Relaxed surfaces of CuLa3SiS7 (P63)

Miller indices refer to the conventional cell with roughly a = 10.3 Å, c = 5.8 Å. A slab's termination, or an adsorbate's site, needn't be the most stable one. Unless it was free, the lattice is the bulk crystal's, which may come from another functional.

A (20-21) slab (6 Cu, 18 La, 42 S and 6 Si atoms), relaxed in r2SCAN+rVV10 with the first 28 atoms held:
72
Lattice="10.3086 0 0 5.1543 14.67 0 0 0 27.4381" pbc="T T F"
S 4.834 11.008 11.509
S 5.154 14.501 11.727
S 12.42 8.702 11.991
S 12.025 12.356 12.008
S 8.778 2.908 12.507
S 8.592 8.285 12.534
S 8.197 11.94 12.551
S 1.851 2.57 12.947
La 7.639 0.319 13.232
S 4.759 0.46 13.174
Cu 10.309 11.519 13.19
Si 5.154 6.903 13.4
S 3.303 5.84 13.466
S 6.685 5.503 13.906
La 10.866 7.164 13.871
Si 10.309 2.782 13.99
La 13.351 10.738 13.993
La 7.267 14.402 13.999
La 4.597 3.306 14.121
S 5.154 8.57 14.679
La 7.824 10.151 14.76
S 10.704 10.13 14.911
S 5.475 12.072 14.904
Cu 10.309 13.828 14.961
S 9.988 0.957 15.051
S 10.309 4.45 15.269
S 12.42 13.32 15.533
S 6.871 2.305 15.55
S 12.342 7.803 8.625
S 2.892 3.583 8.837
S 13.867 12.947 8.959
S 8.199 7.404 9.091
S 5.844 1.085 9.249
S 6.969 12.502 9.305
Cu 10.389 7.114 9.539
S 9.998 10.635 9.65
La 12.787 10.385 9.747
Si 4.283 2.302 9.906
Si 5.126 12.8 10.321
La 10.952 2.494 10.437
La 3.029 6.049 10.448
La 7.389 9.843 10.399
S 2.811 0.871 10.535
La 9.714 13.365 10.497
S 10.665 5.453 11.21
La 7.8 5.734 11.161
S 5.147 3.748 11.282
S 5.443 7.504 11.386
Cu 10.316 9.214 11.388
S 3.047 1.885 16.098
S 8.598 12.892 16.115
S 8.755 7.538 16.15
S 12.236 7.286 16.577
Cu 5.185 1.38 16.756
La 7.762 4.812 16.847
Si 5.226 11.718 16.999
S 4.903 5.3 17.222
S 13.664 10.658 17.221
La 10.888 11.717 17.307
La 4.63 8.122 17.361
La 8.12 0.682 17.483
La 2.172 4.421 17.476
Si 10.328 7.571 17.639
S 6.625 10.224 17.587
S 5.295 13.497 18.182
La 2.847 0.215 18.302
S 10.737 14.462 18.423
Cu 5.204 3.391 18.596
S 10.075 5.711 18.645
S 10.376 9.293 18.787
S 7.418 2.978 18.892
S 3.18 2.746 19.427

A (10-11) slab (6 Cu, 18 La, 42 S and 6 Si atoms), relaxed in r2SCAN+rVV10 with the first 34 atoms held:
72
Lattice="10.3086 0 0 5.1543 10.6573 0 0 0 31.5276" pbc="T T F"
S 6.685 2.016 12.208
Si 5.154 3.504 12.196
La 10.866 3.594 12.728
S 12.025 9.11 12.696
S 10.309 0.57 13.144
S 8.197 8.537 13.069
Cu 10.309 7.928 13.532
S 5.154 4.652 13.956
La 13.351 6.925 14.031
La 7.824 6.116 14.558
La 7.639 0.53 14.726
S 4.759 0.682 14.717
S 10.704 6.046 14.693
S 8.778 3.212 14.902
S 1.851 2.748 15.205
S 5.475 7.88 15.333
La 7.267 10.378 15.253
Cu 10.309 9.517 15.97
Si 10.309 2.601 16.259
S 12.42 8.848 16.341
La 4.597 3.051 16.556
S 9.988 0.527 16.653
S 8.592 8.275 16.715
S 3.303 5.659 16.781
S 6.685 5.194 17.084
Si 5.154 6.683 17.072
S 6.871 1.632 17.571
La 10.866 6.773 17.603
S 3.042 1.059 17.945
S 10.309 3.749 18.019
Cu 5.154 0.449 18.408
S 5.154 7.831 18.832
La 13.351 10.104 18.906
La 7.824 9.295 19.434
S 12.257 6.148 7.979
S 8.162 5.45 8.277
Cu 10.34 5.156 8.689
La 2.88 4.055 9.348
S 10.722 3.12 9.822
La 8.012 3.2 9.823
S 8.748 0.124 9.918
S 9.987 8.375 9.905
La 12.751 8.116 9.969
S 7.034 10.269 10.199
La 7.411 7.3 10.318
S 5.496 4.667 10.418
Cu 10.329 6.467 11.109
Si 5.185 10.183 11.234
S 12.426 5.737 11.551
S 4.878 8.066 11.614
La 9.671 10.505 11.803
S 3.31 2.487 11.855
S 8.627 5.19 11.877
S 10.716 9.164 19.466
La 7.748 3.623 19.576
S 4.789 3.955 19.81
S 8.733 6.385 19.771
S 0.319 0.354 20.177
La 1.975 2.762 20.225
S 12.17 5.824 20.154
Cu 5.154 1.99 20.768
S 7.248 1.344 21.093
Si 10.267 5.89 21.231
La 4.574 6.465 21.199
S 3.507 0.738 21.559
S 9.897 3.843 21.64
S 13.587 8.855 21.643
S 6.551 8.32 21.977
Si 5.151 9.977 22.114
La 10.94 9.904 22.216
S 10.315 7.191 22.835
S 10.217 0.455 23.73

A (30-31) slab (8 Cu, 24 La, 56 S and 8 Si atoms), relaxed in r2SCAN+rVV10 with the first 37 atoms held:
96
Lattice="10.3086 0 0 5.1543 19.6111 0 0 0 27.9436" pbc="T T F"
Si 10.309 4.477 11.951
La 4.597 5.015 11.985
S 8.592 14.808 12.175
Cu 10.309 18.107 12.236
La 2.112 1.478 12.511
S 10.309 6.348 12.908
S 8.778 9.515 13.119
La 13.351 17.485 13.167
S 9.988 2.873 13.324
Si 5.154 13.605 13.276
S 3.303 12.572 13.533
Cu 5.154 1.087 13.561
S 6.871 4.289 13.572
S 12.159 9.262 13.613
La 10.866 13.947 13.693
S 5.475 18.961 13.822
S 6.685 12.319 14.027
La 7.824 17.045 14.027
S 7.266 0.691 14.215
S 3.042 3.977 14.181
S 4.759 7.227 14.217
S 5.154 15.476 14.233
S 10.704 17.052 14.179
La 7.639 7.1 14.3
Si 10.309 9.659 14.601
La 4.597 10.197 14.635
S 3.438 0.38 14.824
Cu 5.154 3.679 14.885
La 2.112 6.66 15.16
S 10.309 11.53 15.557
La 8.196 3.056 15.817
S 8.778 14.697 15.769
Si 5.154 18.787 15.926
S 9.988 8.055 15.974
Cu 5.154 6.27 16.21
S 6.871 9.471 16.221
S 13.612 17.754 16.182
S 13.957 18.582 7.855
S 7.056 18.381 8.306
S 12.354 13.609 8.471
S 8.221 13.226 8.938
S 10.023 16.591 8.965
La 12.827 16.321 9.141
Si 5.166 18.723 9.285
S 2.918 9.492 9.387
Cu 10.404 13.076 9.474
La 9.585 19.295 9.487
La 7.418 15.823 9.757
S 5.87 7.109 10.283
S 10.346 0.895 10.424
S 8.732 4.424 10.562
La 13.356 12.184 10.561
Si 4.305 8.432 10.683
S 4.925 17.047 10.662
Cu 10.335 15.515 10.928
S 12.021 18.754 10.945
S 1.858 3.991 11.015
La 10.972 8.724 11.156
S 5.459 13.767 11.18
La 7.808 12.003 11.318
S 4.843 2.015 11.441
S 10.678 11.754 11.398
La 7.853 1.949 11.625
S 2.834 7.142 11.556
S 8.187 18.366 11.594
S 12.407 15.133 11.715
S 5.166 10.106 11.766
La 10.887 19.082 16.221
S 12.223 14.484 16.34
S 10.564 4.652 16.46
La 2.454 2.73 16.668
S 10.254 1.063 16.843
S 7.278 5.874 16.766
S 3.042 9.134 16.832
S 6.597 17.476 16.785
S 5.468 2.5 16.901
La 4.618 15.411 16.948
La 7.756 12.167 17.023
S 4.87 12.603 17.264
Si 10.308 15.009 17.276
S 3.479 5.571 17.469
Cu 5.183 8.768 17.569
La 12.446 11.85 17.756
S 10.339 16.926 18.056
La 8.142 8.246 18.421
Si 10.388 4.569 18.628
S 10.022 13.387 18.629
La 5.87 4.688 18.753
S 8.511 3.592 18.966
Cu 5.198 11.048 19.011
La 2.831 7.852 19.298
S 1.653 3.418 19.369
S 10.433 6.608 19.406
S 7.42 10.746 19.383
S 5.613 7.487 19.475
S 3.184 10.549 19.96
